Relaxed structures: amorphous SiO2/HfO2 with an oxide layer of 75% V and 25% Al

Each slab has the added oxide between SiO2 below and HfO2 above. Learned potentials melted, quenched and relaxed it. DFT then relaxed only its middle, for up to 12 steps.

A slab (Al2Hf24O114Si24V6), relaxed in r2SCAN:
170
Lattice="10.5 0 0 0 10.5 0 0 0 30" pbc="T T F"
O 7.487 4.775 5.41
O 4.785 4.361 5.519
O 6.222 2.207 5.682
O 9.976 4.324 5.843
O 2.153 3.563 5.879
O 9.567 6.902 5.875
Si 6.265 3.812 5.968
O 1.538 8.068 6.095
O 0.274 1.742 6.169
Si 8.825 5.439 6.173
O 6.051 10.086 6.242
O 8.296 1.01 6.335
O 9.984 9.557 6.264
Si 0.625 3.317 6.413
Si 3.409 4.463 6.402
O 2.889 5.972 6.423
O 4.306 8.141 6.499
Si 10.488 8.053 6.613
Si 6.728 1.001 6.666
Si 9.77 0.587 6.756
Si 2.859 7.511 6.863
Si 5.507 8.925 7.245
O 6.395 3.799 7.588
O 8.242 5.737 7.659
O 6.797 7.999 7.683
O 3.838 4.085 7.936
O 0.604 3.731 7.967
O 6.477 1.127 8.293
O 0.049 7.833 8.264
O 9.853 0.628 8.363
O 2.609 7.785 8.447
Si 7.15 6.618 8.476
Si 5.287 4.387 8.598
O 4.895 9.647 8.563
O 5.663 5.964 8.664
Si 1.254 8.08 9.302
Si 5.754 0.213 9.419
Si 0.961 3.533 9.53
Si 0.236 0.492 9.724
O 1.226 9.675 9.68
O 0.984 1.944 9.895
O 7.709 7.188 9.899
O 5.449 3.702 10.026
O 2.357 4.245 10.011
O 6.87 9.851 10.225
O 4.779 1.146 10.319
O 10.392 4.462 10.354
O 0.98 6.99 10.505
Si 7.21 8.403 10.881
O 9.816 0.26 11.028
Si 5.08 2.549 11.11
Si 0.376 5.693 11.304
Si 2.999 4.599 11.469
O 3.999 5.871 11.512
O 5.803 7.884 11.528
O 3.77 3.224 11.876
O 8.453 8.692 11.895
O 6.288 2.22 12.082
O 3.165 8.286 12.146
Si 4.459 7.272 12.229
O 1.609 5.082 12.304
O 9.714 6.053 12.333
Si 9.66 9.727 12.274
O 0.604 8.991 12.529
Si 1.993 8.584 13.24
O 8.238 4.013 13.285
Al 6.913 2.957 13.499
O 9.33 0.023 13.626
Si 8.79 5.483 13.569
O 4.869 7.119 13.767
O 7.716 6.612 13.89
O 6.588 9.439 14.102
O 3.598 1.908 14.168
O 5.573 3.805 14.165
O 1.794 7.322 14.217
O 2.541 9.854 14.177
Al 6.417 7.623 14.314
O 2.994 4.45 14.521
O 7.251 1.554 14.7
Si 4.177 3.397 14.764
O 9.867 5.323 14.821
Hf 1.388 5.511 14.841
V 3.217 0.588 15.173
V 6.475 0.101 15.293
Hf 9.378 0.657 15.485
O 10.494 2.192 15.504
O 4.816 0.124 15.85
O 0.096 9.529 15.906
O 6.428 7.8 16.089
O 4.344 3.01 16.323
O 2.191 1.021 16.382
O 7.619 10.304 16.539
O 1.066 4.413 16.592
O 4.894 5.665 16.56
O 0.452 6.931 16.609
O 7.799 5.536 16.794
V 6.341 6.421 17.053
Hf 9.748 5.311 17.17
V 0.354 8.526 17.227
Hf 0.774 2.411 17.35
O 9.708 0.882 17.62
Hf 4.208 4.25 17.816
O 9.633 3.505 18.006
O 1.806 8.752 18.053
O 2.645 3.017 18.32
O 2.76 5.744 18.425
O 9.555 8.639 18.442
O 3.446 0.085 18.597
O 6.321 1.394 18.639
O 5.911 4.046 18.702
O 6.155 6.875 18.662
O 6.133 9.56 18.733
Hf 8.103 0.286 18.753
O 9.827 5.819 19.146
V 4.913 0.348 19.277
O 0.693 2.115 19.66
O 8.368 1.963 19.885
Hf 9.746 3.658 20.019
Hf 2.566 8.883 19.982
Hf 6.536 2.904 20.106
V 2.783 5.951 20.059
Hf 2.478 2.713 20.247
O 3.971 7.204 20.229
Hf 9.754 7.607 20.223
Hf 6.359 8.165 20.191
O 4.533 1.83 20.305
O 1.388 7.123 20.317
O 3.847 4.507 20.439
O 7.945 9.694 20.509
O 1.194 4.434 20.624
O 7.947 7.108 20.623
O 4.523 9.664 20.648
O 7.932 4.319 20.67
O 0.988 9.724 20.654
O 2.716 3.246 22.256
O 6.218 3.243 22.254
O 9.713 3.245 22.253
O 2.72 8.496 22.26
O 6.214 8.494 22.254
O 9.715 8.494 22.256
O 6.216 5.771 22.448
O 2.716 0.524 22.452
O 6.214 0.522 22.453
O 9.716 0.521 22.45
O 2.717 5.774 22.45
O 9.716 5.773 22.451
Hf 0.965 4.661 22.738
Hf 4.466 4.66 22.736
Hf 7.965 4.66 22.737
Hf 0.966 9.911 22.741
Hf 4.465 9.909 22.742
Hf 7.964 9.91 22.738
Hf 2.716 1.997 23.84
Hf 6.215 1.997 23.841
Hf 9.714 1.997 23.838
Hf 2.718 7.245 23.842
Hf 6.216 7.246 23.838
Hf 9.716 7.246 23.841
O 0.963 3.293 24.212
O 4.467 3.292 24.212
O 7.966 3.294 24.215
O 0.965 8.542 24.216
O 4.469 8.541 24.218
O 7.963 8.543 24.213
O 4.464 0.85 24.267
O 0.965 0.852 24.265
O 7.966 0.851 24.263
O 0.967 6.1 24.265
O 4.467 6.098 24.263
O 7.966 6.1 24.262

A slab (Al2Hf24O114Si24V6), relaxed in r2SCAN:
170
Lattice="10.5 0 0 0 10.5 0 0 0 30" pbc="T T F"
O 8.751 1.072 5.416
O 0.899 1.515 5.533
O 9.747 3.645 5.624
O 7.981 8.925 5.694
O 6.188 0.344 5.894
O 3.649 1.097 5.948
O 9.071 6.394 5.9
Si 9.928 2.061 6.004
Si 7.746 10.481 6.133
O 7.373 4.471 6.272
Si 8.949 4.845 6.405
Si 2.13 1.106 6.531
Si 8.864 7.868 6.575
Si 5.07 1.144 6.746
O 10.311 8.581 6.654
O 5.533 2.681 6.912
O 1.906 10.106 7.108
Si 6.373 3.944 7.423
O 9.815 1.931 7.633
O 8.029 0.079 7.739
O 2.064 2.247 7.665
O 5.334 5.141 7.764
Si 0.784 9.171 7.791
O 9.45 4.824 7.962
O 8.181 7.773 8.06
O 4.922 0.519 8.246
O 1.421 7.861 8.477
Si 9.256 0.728 8.572
O 7.304 3.575 8.717
O 5.823 7.734 8.823
O 10.433 10.126 8.803
O 3.167 4.187 8.913
Si 4.35 5.271 9.032
Si 2.384 2.801 9.128
O 3.718 6.763 9.112
Si 8.468 4.605 9.262
Si 7.287 7.454 9.338
Si 2.289 7.259 9.685
Si 4.624 0.875 9.791
O 7.769 5.961 9.799
O 3.226 1.683 9.928
O 8.713 1.175 10.007
O 1.035 3.002 9.951
O 5.726 1.891 10.433
O 5.169 5.089 10.435
O 1.645 5.935 10.425
O 9.264 4.038 10.549
O 7.706 8.498 10.505
O 4.541 10.068 10.754
O 2.225 8.353 10.91
Si 0.072 3.332 11.178
O 10.141 8.003 11.317
Si 8.806 1.157 11.62
Si 8.703 8.595 11.742
O 10.144 1.997 11.991
Si 5.998 2.147 12.013
Si 4.999 5.05 12.035
Si 1.871 5.511 11.984
Si 1.067 8.184 12.055
O 8.812 10.15 12.197
O 7.574 1.963 12.281
O 0.876 4.26 12.257
O 3.408 5.168 12.34
Si 4.755 9.993 12.364
O 5.554 3.616 12.54
O 5.926 8.923 12.695
O 5.171 1.004 12.822
O 5.802 6.235 12.85
O 1.431 6.798 12.882
O 8.12 7.663 12.958
O 0.877 9.356 13.129
Si 6.546 7.592 13.335
O 3.538 9.491 13.272
O 1.753 1.968 14.075
Hf 2.12 9.665 14.594
O 9.951 3.451 14.794
O 2.156 4.586 14.842
V 1.225 3.164 14.98
O 6.51 7.791 15.005
O 6.27 0.345 15.289
O 7.899 5.431 15.508
O 3.454 0.47 15.569
O 4.371 6.195 15.739
O 2.086 8.034 15.675
O 0.708 0.195 15.898
Al 6.822 9.284 15.899
V 9.239 4.534 15.99
Hf 2.501 6.155 16.061
V 4.925 0.48 16.335
O 0.028 5.423 16.527
Hf 6.173 6.147 16.547
O 1.49 2.686 16.745
O 8.246 9.302 16.837
O 5.328 9.37 17.081
V 1.037 0.927 17.331
O 8.662 3.492 17.312
O 5.892 4.375 17.256
O 5.022 1.716 17.451
O 2.541 5.433 17.991
O 2.479 0.537 18.12
O 7.691 6.785 18.07
O 5.206 6.908 18.288
O 0.188 9.972 18.425
O 10.488 1.977 18.483
Hf 8.685 8.586 18.548
O 3.069 8.27 18.636
O 0.104 7.584 18.69
Hf 5.469 3.288 18.78
Hf 1.542 3.665 18.816
Al 5.003 8.662 18.792
O 7.16 1.911 18.872
O 3.402 2.927 18.995
V 8.553 3.26 19.051
V 1.525 8.769 19.189
O 10.038 4.425 19.286
O 6.761 8.905 19.315
O 7.411 4.405 19.599
O 4.744 10.211 19.696
Hf 3.441 6.214 19.818
Hf 6.652 6.43 19.837
Hf 3.336 1.137 20.043
O 4.989 4.968 19.974
Hf 6.699 0.389 20.135
Hf 10.385 0.769 20.13
Hf 10.477 6.169 20.141
O 8.674 10.187 20.058
O 1.774 5.022 20.306
O 1.687 10.086 20.4
O 1.52 2.21 20.513
O 8.634 7.159 20.493
O 5.191 2.006 20.575
O 8.958 2.306 20.558
O 1.629 7.502 20.561
O 4.964 7.547 20.567
O 3.372 1.007 22.191
O 6.876 1.006 22.191
O 10.37 1.012 22.193
O 3.37 6.255 22.195
O 6.871 6.257 22.193
O 10.378 6.263 22.198
O 3.373 3.533 22.388
O 6.875 3.533 22.387
O 10.373 3.54 22.384
O 3.373 8.782 22.39
O 6.875 8.783 22.388
O 10.375 8.789 22.387
Hf 1.621 2.422 22.673
Hf 5.123 2.42 22.675
Hf 8.625 2.421 22.677
Hf 1.623 7.67 22.682
Hf 5.123 7.669 22.678
Hf 8.625 7.671 22.677
Hf 3.372 5.005 23.779
Hf 6.874 5.004 23.776
Hf 10.374 5.006 23.779
Hf 3.374 10.256 23.775
Hf 6.875 10.256 23.776
Hf 10.374 10.258 23.777
O 5.123 1.048 24.148
O 1.622 1.05 24.146
O 8.621 6.298 24.148
O 8.622 1.049 24.151
O 1.621 3.856 24.202
O 5.124 3.856 24.201
O 8.625 3.857 24.204
O 1.624 6.299 24.158
O 5.122 6.297 24.151
O 1.624 9.11 24.205
O 5.124 9.107 24.202
O 8.625 9.107 24.204

A slab (Al2Hf24O114Si24V6), relaxed in r2SCAN:
170
Lattice="10.5 0 0 0 10.5 0 0 0 30" pbc="T T F"
O 8.5 3.417 5.148
O 6.526 1.433 5.667
Si 7.221 2.867 6.068
O 3.839 0.305 6.236
O 5.876 3.805 6.281
Si 9.366 3.855 6.538
Si 5.399 0.698 6.633
O 9.153 5.465 6.69
O 0.466 3.497 6.758
O 6.089 9.77 6.901
O 1.533 9.385 7.087
Si 2.679 0.043 7.384
O 8.234 2.994 7.42
O 3.312 3.668 7.381
O 7.688 7.738 7.478
O 1.906 1.447 7.616
Si 4.943 3.433 7.591
Si 1.785 3.06 7.683
O 5.182 1.82 7.823
Si 8.811 6.591 7.811
O 10.291 7.312 8.003
Si 6.584 8.789 8.068
Si 1.046 8.331 8.266
O 2.461 7.602 8.71
O 5.242 8.067 8.691
O 3.459 9.999 8.73
O 5.672 4.279 8.771
O 8.081 5.749 9.008
O 7.314 9.8 9.117
O 1.367 3.552 9.179
Si 3.756 8.474 9.262
O 0.505 9.265 9.48
Si 6.774 5.044 9.691
O 5.726 6.052 10.422
Si 1.849 4.155 10.669
O 3.132 5.211 10.666
Si 7.55 9.4 10.671
O 3.735 8.518 10.84
O 8.889 8.51 10.794
O 7.335 4.082 10.891
Si 10.473 8.816 10.947
O 0.548 4.886 11.345
O 6.344 8.521 11.26
O 7.748 0.286 11.408
Si 4.53 5.598 11.425
O 0.653 7.442 11.511
O 2.361 3.027 11.729
Si 4.899 8.344 11.955
O 0.228 9.957 12.065
Si 6.59 3.728 12.288
O 5.085 4.314 12.253
Si 0.124 6.126 12.302
O 4.509 6.835 12.495
O 6.465 2.17 12.582
O 9.022 6.362 12.58
Si 7.65 1.089 12.785
O 9.048 1.906 12.91
O 4.738 9.505 13.024
Si 2.455 2.801 13.372
O 7.42 4.354 13.581
O 3.09 1.315 13.688
Si 0.292 9.617 13.671
O 0.725 5.89 13.81
Si 8.535 7.317 13.819
O 0.923 2.838 13.867
O 7.071 8.008 13.872
O 7.317 0.145 14.03
O 9.633 8.494 13.96
O 1.784 9.092 14
Si 10.055 1.991 14.185
O 3.18 4.057 14.198
O 10.47 0.451 14.53
Hf 3.45 10.036 14.453
V 6.495 9.333 14.977
O 5.691 5.711 15.083
O 8.361 6.27 15.097
V 7.217 4.866 15.226
O 9.254 2.81 15.32
V 3.935 5.236 15.274
Si 0.997 6.135 15.397
O 2.665 6.41 15.395
O 4.918 8.906 15.483
O 5.465 0.676 15.643
O 6.197 3.287 15.697
O 0.294 7.423 16.018
O 2.592 0.167 16.238
O 0.576 4.913 16.407
O 7.414 9.349 16.353
V 5.922 1.916 16.657
Al 9.946 3.544 16.709
O 0.974 2.417 16.799
O 4.037 4.76 16.825
O 3.959 2.294 16.943
O 8.141 4.541 16.852
V 2.419 1.596 17.047
O 7.549 1.442 17.116
Al 9.852 7.81 17.36
O 0.421 9.211 17.892
O 8.649 8.532 18.439
O 5.62 1.043 18.504
O 9.73 6.341 18.454
Hf 7.583 10.32 18.457
O 9.725 3.572 18.573
O 6.041 6.162 18.618
O 2.326 0.896 18.743
O 5.997 3.658 18.68
O 2.538 6.174 18.694
O 2.477 3.682 18.794
Hf 7.662 4.916 18.829
O 5.904 9.067 18.791
O 9.684 0.572 18.874
Hf 4.275 5 18.96
Hf 0.855 5.064 19.032
O 2.617 8.994 18.956
V 0.757 10.232 19.167
Hf 4.214 10.174 19.198
O 7.66 1.19 20.094
Hf 5.958 2.33 20.206
Hf 9.495 2.253 20.196
Hf 2.581 7.521 20.249
Hf 6.099 7.614 20.195
Hf 9.35 7.631 20.229
Hf 2.454 2.4 20.311
O 7.822 6.365 20.365
O 4.33 6.464 20.427
O 4.181 1.202 20.542
O 0.734 6.567 20.455
O 0.771 1.26 20.556
O 7.808 3.697 20.572
O 0.538 9.151 20.556
O 0.726 3.816 20.694
O 4.273 3.765 20.657
O 7.754 8.955 20.723
O 4.339 8.954 20.781
O 2.499 7.873 22.345
O 5.999 7.877 22.349
O 2.498 2.621 22.354
O 5.994 2.625 22.357
O 9.5 2.629 22.352
O 9.498 7.878 22.353
O 2.498 5.147 22.541
O 6 5.152 22.544
O 2.5 10.4 22.547
O 6.001 10.404 22.542
O 9.5 10.405 22.539
O 9.498 5.156 22.55
Hf 0.746 4.037 22.836
Hf 4.249 4.032 22.835
Hf 7.75 4.039 22.837
Hf 0.749 9.287 22.831
Hf 4.25 9.286 22.831
Hf 7.75 9.288 22.832
Hf 2.499 1.37 23.938
Hf 6 1.37 23.937
Hf 9.501 1.372 23.934
Hf 2.5 6.62 23.929
Hf 6 6.623 23.932
Hf 9.5 6.626 23.938
O 0.745 2.664 24.31
O 4.245 2.665 24.314
O 7.751 2.664 24.308
O 0.751 7.916 24.304
O 4.248 7.915 24.303
O 7.749 7.917 24.305
O 0.748 0.222 24.36
O 4.252 0.223 24.359
O 7.75 0.222 24.36
O 0.751 5.475 24.361
O 4.249 5.474 24.355
O 7.747 5.475 24.366

A slab (Al2Hf24O114Si24V6), relaxed in r2SCAN:
170
Lattice="10.5 0 0 0 10.5 0 0 0 29" pbc="T T F"
O 1.021 2.878 5.026
O 8.848 3.365 5.006
O 9.662 0.844 5.157
O 3.728 3.622 5.192
O 1.872 5.429 5.213
O 8.555 5.945 5.236
O 8.934 8.699 5.154
O 5.6 1.878 5.494
Si 10.038 2.383 5.546
O 6.349 4.383 5.488
Si 2.183 3.877 5.622
Si 7.954 4.515 5.752
O 3.03 7.819 5.84
Si 5.149 3.364 5.94
Si 8.817 10.15 5.888
Si 9.135 7.288 5.955
O 4.617 9.996 6.009
O 7.244 10.468 6.005
O 0.26 7.228 6.133
Si 1.817 6.752 6.168
Si 5.798 0.552 6.385
Si 4.233 8.568 6.675
O 5.679 7.827 6.87
O 10.024 2.492 7.174
O 2.139 3.711 7.242
O 8.223 7.359 7.314
O 8.171 4.303 7.368
O 9.385 9.998 7.39
O 4.959 3.397 7.568
O 2.187 6.271 7.68
O 5.723 0.973 7.967
Si 6.803 7.678 8.039
Si 9.48 3.697 8.116
O 0.044 4.913 8.218
O 3.749 8.803 8.189
O 1.15 9.013 8.187
Si 1.66 4.864 8.275
Si 5.244 2.318 8.743
Si 10.202 9.527 8.671
O 6.347 6.403 8.92
O 6.865 8.967 9.009
Si 2.454 8.679 9.1
O 3.88 2.286 9.628
O 8.953 3.283 9.586
O 2.387 4.547 9.711
O 9.303 8.647 9.691
O 0.121 0.187 9.8
O 6.423 2.655 9.765
O 2.293 7.346 9.981
O 2.807 9.895 10.083
Si 7.824 8.838 10.33
O 1.393 2.263 10.426
Si 2.743 3.104 10.425
Si 7.619 3.401 10.528
Si 6.48 6.306 10.53
O 7.101 4.882 10.888
O 7.558 7.407 11.03
Si 0.773 0.922 11.095
O 5.025 6.576 11.204
Al 3.272 6.822 11.251
O 7.403 10.061 11.335
Si 3.212 9.944 11.63
O 4.714 0.04 11.768
O 7.896 2.745 11.977
O 3.204 3.379 11.966
O 1.936 0.303 12.128
O 10.151 1.266 12.213
O 10.346 3.991 12.166
O 3.263 8.407 12.267
Si 6.151 10.036 12.389
V 9.488 2.811 12.794
O 3.217 5.858 12.753
O 5.991 8.496 12.804
Si 3.367 4.313 13.255
Hf 4.611 7.449 13.601
O 6.275 0.327 13.811
O 4.879 4.051 13.877
O 0.714 7.012 13.972
O 9.425 3.03 14.496
O 2.408 4.08 14.539
O 3.843 0.726 14.892
O 5.683 6.281 14.863
O 1.624 9.368 15.013
Si 5.262 10.483 15.041
O 7.346 4.401 15.056
O 3.209 7.014 15.194
V 1.515 7.648 15.184
O 4.958 8.848 15.185
V 5.749 4.5 15.336
O 9.006 9.407 15.71
Al 8.916 3.936 15.949
Hf 2.288 0.348 16.114
O 1.339 2.14 16.117
V 1.622 3.786 16.096
O 0.139 4.652 16.201
O 5.575 2.882 16.268
O 6.001 0.323 16.45
Hf 4.842 7.172 16.6
O 8.143 2.462 16.695
O 0.763 7.294 16.701
O 5.121 5.204 17.061
V 6.639 1.927 17.221
V 9.283 9.559 17.249
O 8.539 5.043 17.375
O 2.46 4.165 17.509
O 0.387 10.345 17.458
O 3.407 0.092 17.628
O 8.174 0.278 17.845
O 3.536 7.961 17.822
O 6.171 7.99 17.852
Hf 10.288 6.127 17.993
O 8.99 7.904 18.05
Hf 5.027 9.731 18.427
O 6.725 3.235 18.596
O 5.916 1.031 18.749
O 10.445 4.174 18.792
Hf 5.15 4.498 19.108
O 1.423 6.154 19.236
Hf 8.437 4.197 19.266
Hf 0.637 0.339 19.491
Hf 7.523 7.515 19.472
O 1.427 2.135 19.575
Hf 1.857 3.992 19.629
O 6.77 5.657 19.584
Hf 2.709 7.672 19.6
Hf 7.634 0.611 19.806
O 3.893 3.156 19.767
O 1.585 9.246 19.784
O 9.172 6.12 19.893
O 6.797 9.334 19.895
O 8.894 2.309 20.001
O 3.977 5.956 19.959
O 4.135 9.229 20.044
O 9.367 9.894 19.966
O 0.339 0.719 21.59
O 5.592 0.722 21.61
O 0.34 4.214 21.594
O 5.59 4.22 21.609
O 0.34 7.72 21.592
O 5.593 7.716 21.608
O 3.064 0.718 21.797
O 8.311 0.715 21.793
O 3.066 4.214 21.799
O 8.311 4.217 21.787
O 3.067 7.719 21.798
O 8.312 7.715 21.784
Hf 4.182 2.466 22.095
Hf 9.429 2.466 22.072
Hf 4.183 5.968 22.092
Hf 9.43 5.966 22.072
Hf 4.181 9.469 22.091
Hf 9.428 9.465 22.071
Hf 1.588 0.716 23.18
Hf 6.847 0.714 23.191
Hf 1.592 4.213 23.182
Hf 6.848 4.215 23.188
Hf 1.591 7.717 23.179
Hf 6.849 7.713 23.187
O 0.297 2.465 23.547
O 0.298 5.967 23.546
O 0.296 9.472 23.545
O 2.739 2.463 23.616
O 5.553 2.47 23.568
O 7.995 2.467 23.605
O 2.738 5.966 23.608
O 5.552 5.967 23.568
O 7.996 5.966 23.603
O 2.737 9.466 23.612
O 5.551 9.469 23.563
O 7.995 9.46 23.605

A slab (Al2Hf24O114Si24V6), relaxed in r2SCAN:
170
Lattice="10.5 0 0 0 10.5 0 0 0 30" pbc="T T F"
O 0.058 4.29 5.282
O 0.013 8.662 5.274
O 9.067 2.102 5.39
O 8.322 10.027 5.353
O 1.52 6.485 5.524
O 8.272 7.332 5.548
O 2.605 4.09 5.647
O 2.578 8.879 5.614
O 6.614 1.457 5.671
O 8.034 4.657 5.744
Si 9.034 8.709 5.923
Si 8.101 0.973 6.026
Si 9.26 3.594 5.951
Si 1.323 4.971 6.021
Si 1.286 8.006 6.002
O 4.821 10.1 6.037
O 4.25 2.17 6.131
O 4.728 7.453 6.168
Si 5.319 1.043 6.527
O 4.949 4.838 6.469
Si 3.943 8.838 6.464
Si 3.852 3.66 6.559
Si 8.076 6.075 6.551
Si 5.199 6.271 7.174
O 6.773 6.34 7.435
O 9.126 8.83 7.548
O 8.233 0.871 7.649
O 9.481 3.463 7.568
O 1.112 4.947 7.649
O 9.29 6.03 7.633
O 1.049 8.034 7.615
O 3.565 8.89 8.043
O 5.707 0.946 8.117
O 3.523 3.583 8.119
Si 10.117 4.784 8.272
O 4.507 6.543 8.621
Si 10.39 8.672 8.55
Si 7.152 0.854 8.868
O 1.491 1.993 8.896
O 0.365 10.104 9.132
Si 2.754 2.936 9.327
Si 3.83 7.879 9.278
O 7.382 2.151 9.819
O 10.048 7.72 9.801
Si 0.71 0.968 9.9
O 10.03 4.676 9.85
O 7.341 10.06 9.868
O 3.753 1.999 10.207
O 2.583 7.359 10.18
O 2.261 4.146 10.278
O 4.695 8.809 10.29
O 9.878 1.661 10.462
Si 8.435 2.069 11.061
O 1.698 0.704 11.17
Si 9.685 4.67 11.433
Si 9.855 7.646 11.407
Si 7.564 9.853 11.496
Si 3.095 1.44 11.585
O 8.55 3.542 11.737
O 9.233 6.185 11.796
Si 2.386 7.247 11.798
O 8.798 8.824 11.802
Si 4.613 9.277 11.846
Si 2.093 4.218 11.881
O 7.922 0.862 12.039
O 0.849 7.732 12.091
O 4.066 0.29 12.177
O 6.207 9.307 12.238
O 0.512 4.223 12.254
O 2.637 5.704 12.324
O 2.781 2.824 12.451
O 3.524 8.213 12.495
O 10.348 1.001 13.706
O 10.116 6.483 14.874
O 4.943 8.754 14.996
O 0.248 9.275 14.999
O 8.066 9.351 15.05
V 10.43 1.493 15.197
O 9.503 2.925 15.212
O 3.428 3.533 15.164
O 4.146 6.142 15.325
Al 3.574 7.903 15.832
V 6.461 8.868 15.791
O 1.586 1.469 15.94
O 1.912 7.221 15.947
V 3.037 4.839 15.953
V 9.544 9.268 16.008
O 6.684 4.258 16.051
O 1.317 4.754 16.204
V 0.393 6.398 16.239
O 6.946 7.272 16.183
O 2.85 9.542 16.534
O 9.572 0.542 16.573
Hf 8.402 3.678 16.688
Hf 5.723 5.856 16.741
O 6.301 9.708 17.141
V 2.218 0.427 17.174
O 9.531 5.204 17.183
O 10.033 7.991 17.179
O 4.491 7.599 17.34
O 3.954 4.762 17.527
O 3.422 1.187 18.126
O 7.973 2.506 18.218
O 0.998 0.113 18.421
O 0.004 2.967 18.534
O 6.219 5.652 18.72
Hf 9.567 1.205 18.849
O 0.97 6.416 18.876
O 8.906 9.689 18.984
Hf 4.539 8.473 19.065
Hf 10.122 4.809 19.164
O 5.409 2.821 19.339
O 8.851 6.576 19.254
Al 4.589 1.306 19.43
Hf 10.022 8.051 19.419
Hf 4.546 4.732 19.476
O 5.486 10.346 19.648
O 6.357 8.025 19.831
O 2.729 9.031 19.768
O 3.924 6.721 19.873
O 8.379 4.453 20.195
O 8.049 1.112 20.321
Hf 7.199 2.9 20.302
Hf 1.97 0.221 20.439
Hf 7.335 9.704 20.462
O 0.111 1.156 20.642
Hf 2.042 6.362 20.627
Hf 7.295 6.375 20.595
O 3.152 4.534 20.837
O 3.573 1.284 20.857
O 0.487 4.958 21.033
O 8.609 8.257 21.125
O 5.847 4.83 21.166
O 0.615 7.745 21.219
O 6.29 2.261 22.006
O 8.865 2.793 22.215
O 8.58 6.017 22.336
O 1.354 10.369 22.265
O 6.364 7.13 22.399
O 2.947 6.344 22.515
O 6.536 9.96 22.455
O 3.851 9.718 22.596
Hf 10.24 1.167 22.796
Hf 9.954 4.513 22.761
Hf 4.439 4.825 22.782
Hf 4.88 1.064 22.864
O 3.744 2.903 22.936
Hf 9.846 7.774 23.018
O 9.388 9.743 23.133
O 0.767 3.063 23.288
Hf 5.018 8.247 23.544
Hf 7.438 2.749 23.706
O 6.072 4.244 23.828
O 0.382 5.969 23.767
Hf 7.227 6.056 23.924
Hf 2.226 9.883 23.999
O 4.949 6.32 24.23
O 0.93 8.297 24.225
Hf 7.611 10.027 24.165
O 8.759 1.299 24.317
O 8.534 4.437 24.349
Hf 2.236 6.557 24.33
O 6.261 1.205 24.372
Hf 2.353 2.654 24.369
O 8.31 7.716 24.41
O 1.031 0.946 24.529
O 3.545 0.964 24.49
O 2.684 4.604 24.844
O 3.315 8.27 24.763
O 6.077 9.005 24.936
